Relaxed structures: Pm-3m PbTiO3(110) on Pnma SrY2O4(001)

3 cells of PbTiO3(110) on 2 of SrY2O4(001), with [1-11] along [010]; the film is strained by +4.2% and +0.0% in the plane and −0.5% along its normal. The learned potential PET-MAD placed the film on the substrate, for up to three pairs of terminations. DFT then relaxed up to 6 Å on each side of the interface, with the rest of the substrate held and the rest of the film rigid, and the same atoms of each slab alone.

The interface (127 O, 21 Pb, 16 Sr, 21 Ti and 32 Y atoms), relaxed in r2SCAN+rVV10:
217
Lattice="6.8076 0 0 0 10.0304 0 0 0 56" pbc="T T F"
O 0.852 9.714 6.868
O 4.256 9.714 6.868
O 2.553 2.806 7.454
O 5.957 2.806 7.454
Sr 0.849 7.52 7.622
Sr 4.253 7.52 7.622
Y 2.554 0.623 7.796
Y 5.958 0.623 7.796
Y 0.851 3.994 8.006
Y 4.255 3.994 8.006
O 2.548 5.667 8.102
O 5.952 5.667 8.102
O 2.552 8.536 9.124
O 5.956 8.536 9.124
O 0.85 1.187 9.489
O 4.254 1.187 9.489
O 0.85 4.256 10.152
O 4.254 4.256 10.152
Y 2.552 5.8 10.549
Y 5.956 5.8 10.549
Y 0.851 9.237 10.56
Y 4.255 9.237 10.56
Sr 2.552 2.4 10.942
Sr 5.956 2.4 10.942
O 0.849 7.079 11.352
O 4.253 7.079 11.352
O 2.553 9.882 11.794
O 5.957 9.882 11.794
O 2.553 4.866 12.592
O 5.957 4.866 12.592
O 0.851 2.122 13.077
O 4.255 2.122 13.077
Sr 2.553 7.5 13.382
Sr 5.957 7.5 13.382
Y 2.553 0.778 13.836
Y 5.957 0.778 13.836
Y 0.851 4.243 13.85
Y 4.255 4.243 13.85
O 0.851 9.28 14.242
O 4.255 9.28 14.242
O 0.851 6.284 14.932
O 4.255 6.284 14.932
O 2.553 3.746 15.397
O 5.957 3.746 15.397
O 2.553 0.751 16.087
O 5.957 0.751 16.087
Y 2.553 5.788 16.48
Y 5.957 5.788 16.48
Y 0.851 9.252 16.494
Y 4.255 9.252 16.494
Sr 0.851 2.53 16.948
Sr 4.255 2.53 16.948
O 2.553 7.908 17.253
O 5.957 7.908 17.253
O 0.851 5.164 17.738
O 4.255 5.164 17.738
O 0.851 0.149 18.536
O 4.255 0.149 18.536
O 2.553 2.893 19.021
O 5.957 2.893 19.021
Sr 0.851 7.545 19.326
Sr 4.255 7.545 19.326
Y 2.553 0.772 19.794
Y 5.957 0.772 19.794
Y 0.851 4.237 19.78
Y 4.255 4.237 19.78
O 2.553 5.766 20.187
O 5.957 5.766 20.187
O 2.553 8.762 20.877
O 5.957 8.762 20.877
O 0.851 1.269 21.341
O 4.255 1.269 21.341
O 0.851 4.264 22.031
O 4.255 4.264 22.031
Y 2.553 5.794 22.438
Y 5.957 5.794 22.438
Y 0.851 9.258 22.424
Y 4.255 9.258 22.424
Sr 2.553 2.485 22.892
Sr 5.957 2.485 22.892
O 0.851 7.137 23.197
O 4.255 7.137 23.197
O 2.553 9.882 23.682
O 5.957 9.882 23.682
O 5.947 4.859 24.439
O 2.545 4.918 24.482
O 0.837 2.114 25.007
O 4.27 2.109 24.965
Sr 2.542 7.539 25.29
Sr 5.977 7.468 25.308
Y 5.978 0.712 25.747
Y 2.553 0.761 25.723
Y 4.262 4.238 25.705
Y 0.831 4.276 25.671
O 4.29 9.236 26.111
O 0.843 9.26 26.238
O 0.776 6.234 26.828
O 4.344 6.293 26.888
O 2.562 3.74 27.158
O 5.867 3.786 27.25
O 2.626 0.686 27.896
O 5.948 0.689 28.071
Y 2.528 5.787 28.226
Y 4.321 9.148 28.343
Sr 0.766 2.651 28.524
Y 5.924 5.724 28.542
Sr 4.152 2.47 28.723
Y 0.98 9.361 28.7
O 2.616 7.871 28.866
O 0.955 4.98 29.409
O 6.011 7.876 29.489
O 4.009 4.915 29.694
O 1.183 1.114 30.223
O 3.784 0.124 30.314
O 5.86 3.134 30.394
O 1.161 8.778 31.109
O 3.364 2.659 31.305
Ti 4.665 4.257 31.346
Ti 2.59 0.996 31.4
O 5.854 5.777 31.355
Pb 3.178 7.719 31.363
Pb 5.989 1.024 31.494
Ti 6.638 7.546 31.466
Pb 1.071 4.242 31.582
O 1.168 6.719 32.689
O 5.631 8.441 32.68
O 3.459 5.145 32.758
O 3.336 0.068 32.936
O 1.15 1.77 32.879
O 5.689 3.476 32.979
Ti 2.323 5.754 34.142
O 5.673 0.959 34.242
Ti 6.791 2.399 34.213
Pb 5.663 5.557 34.242
O 3.39 7.675 34.197
Ti 4.461 9.129 34.21
Pb 3.351 2.296 34.258
O 1.198 4.337 34.291
Pb 1.09 8.933 34.264
O 3.445 0.134 35.597
O 1.197 1.834 35.634
O 5.737 3.512 35.64
O 3.484 5.2 35.568
O 1.171 6.897 35.553
O 5.713 8.526 35.559
Pb 5.644 0.587 36.969
Ti 2.256 0.731 36.968
O 3.42 2.65 36.96
Pb 1.106 3.93 36.969
Ti 4.525 4.074 36.968
O 5.689 5.994 36.96
Pb 3.375 7.274 36.969
Ti 6.794 7.418 36.968
O 1.151 9.337 36.96
O 1.17 1.837 38.329
O 3.439 5.181 38.329
O 5.709 8.524 38.329
O 3.441 0.162 38.353
O 5.71 3.506 38.353
O 1.172 6.849 38.353
O 5.689 0.979 39.724
Pb 3.375 2.258 39.733
Ti 6.794 2.403 39.733
O 1.151 4.322 39.724
Pb 5.644 5.602 39.733
Ti 2.256 5.746 39.733
O 3.42 7.665 39.724
Pb 1.106 8.945 39.733
Ti 4.525 9.09 39.733
O 3.439 0.166 41.093
O 1.172 1.834 41.117
O 5.709 3.509 41.093
O 3.441 5.178 41.117
O 1.17 6.853 41.093
O 5.71 8.521 41.117
Pb 5.644 0.587 42.497
Ti 2.256 0.731 42.497
O 3.42 2.65 42.488
Pb 1.106 3.93 42.497
Ti 4.525 4.074 42.497
O 5.689 5.994 42.488
Pb 3.375 7.274 42.497
Ti 6.794 7.418 42.497
O 1.151 9.337 42.488
O 3.441 0.162 43.881
O 1.17 1.837 43.857
O 5.71 3.506 43.881
O 3.439 5.181 43.857
O 1.172 6.849 43.881
O 5.709 8.524 43.857
Pb 3.442 2.245 45.216
Pb 5.711 5.589 45.216
Pb 1.173 8.932 45.216
O 5.669 0.977 45.284
Ti 0.023 2.386 45.292
O 1.131 4.32 45.284
Ti 2.292 5.73 45.292
O 3.4 7.664 45.284
Ti 4.561 9.073 45.292
O 3.333 0.168 46.463
O 5.602 3.512 46.463
O 1.064 6.855 46.463
O 1.015 1.907 46.792
O 3.284 5.25 46.792
O 5.553 8.594 46.792
Ti 2.481 0.626 48.01
Pb 5.808 0.636 48.043
Pb 1.269 3.979 48.043
Ti 4.75 3.97 48.01
Ti 0.212 7.313 48.01
Pb 3.538 7.323 48.043
O 3.302 2.667 48.1
O 5.572 6.011 48.1
O 1.033 9.354 48.1
O 5.875 3.331 49.129
O 1.337 6.675 49.129
O 3.606 10.018 49.129

The strained slab of Pm-3m PbTiO3(110) alone (63 O, 21 Pb and 21 Ti atoms), relaxed in r2SCAN+rVV10:
105
Lattice="6.8076 0 0 0 10.0304 0 0 0 33.6" pbc="T T F"
O 4.583 4.527 7.323
O 1.308 6.645 7.43
O 3.794 9.508 7.683
Pb 0.083 4.584 7.809
Pb 3.638 6.936 8.1
O 1.023 9.405 8.291
O 3.2 2.187 8.403
Ti 2.625 0.388 8.582
Pb 5.898 0.655 8.719
Ti 0.456 7.566 8.71
Ti 4.057 3.748 8.813
O 5.912 6.299 8.85
O 5.606 3.458 9.788
O 3.251 5.111 9.812
O 5.806 8.738 9.944
O 1.016 1.684 9.978
O 1.442 7.09 10.125
O 3.299 0.015 10.244
Ti 0.075 2.426 11.271
O 1.044 4.372 11.33
Pb 5.615 5.596 11.343
O 5.597 1.078 11.364
Ti 2.225 5.734 11.381
O 3.635 7.534 11.444
Ti 4.592 9.022 11.351
Pb 3.437 2.136 11.506
Pb 1.149 9.059 11.527
O 5.642 3.553 12.728
O 3.383 5.128 12.73
O 3.467 0.141 12.813
O 1.175 1.837 12.753
O 1.193 6.852 12.753
O 5.79 8.56 12.788
Pb 5.646 0.575 14.144
Ti 2.258 0.719 14.144
O 3.422 2.638 14.135
Pb 1.107 3.918 14.144
Ti 4.527 4.062 14.144
O 5.691 5.982 14.135
Pb 3.377 7.261 14.144
Ti 6.796 7.406 14.144
O 1.153 9.325 14.135
O 3.443 0.15 15.528
O 1.172 1.825 15.504
O 5.712 3.494 15.528
O 3.441 5.169 15.504
O 1.174 6.837 15.528
O 5.71 8.512 15.504
O 5.691 0.966 16.899
Pb 3.377 2.246 16.908
Ti 6.796 2.39 16.908
O 1.153 4.31 16.899
Pb 5.646 5.59 16.908
Ti 2.258 5.734 16.908
O 3.422 7.653 16.899
Pb 1.107 8.933 16.908
Ti 4.527 9.077 16.908
O 3.441 0.154 18.268
O 1.174 1.822 18.292
O 5.71 3.497 18.268
O 3.443 5.165 18.292
O 1.172 6.84 18.268
O 5.712 8.509 18.292
Pb 5.646 0.575 19.672
Ti 2.258 0.719 19.672
O 3.422 2.638 19.664
Pb 1.107 3.918 19.672
Ti 4.527 4.062 19.672
O 5.691 5.982 19.664
Pb 3.377 7.261 19.672
Ti 6.796 7.406 19.672
O 1.153 9.325 19.664
O 1.172 1.825 21.032
O 3.441 5.169 21.032
O 5.71 8.512 21.032
O 3.443 0.15 21.056
O 5.712 3.494 21.056
O 1.174 6.837 21.056
Pb 3.444 2.233 22.391
Pb 5.713 5.577 22.391
Pb 1.175 8.92 22.391
O 5.671 0.965 22.459
Ti 0.025 2.374 22.467
O 1.132 4.308 22.459
Ti 2.294 5.718 22.467
O 3.402 7.652 22.459
Ti 4.563 9.061 22.467
O 3.335 0.156 23.639
O 5.604 3.499 23.639
O 1.066 6.843 23.639
O 1.016 1.895 23.967
O 3.286 5.238 23.967
O 5.555 8.582 23.967
Ti 2.483 0.614 25.185
Pb 5.809 0.624 25.218
Pb 1.271 3.967 25.218
Ti 4.752 3.958 25.185
Ti 0.214 7.301 25.185
Pb 3.54 7.311 25.218
O 3.304 2.655 25.276
O 5.573 5.999 25.276
O 1.035 9.342 25.276
O 5.877 3.319 26.304
O 1.339 6.662 26.304
O 3.608 10.006 26.304
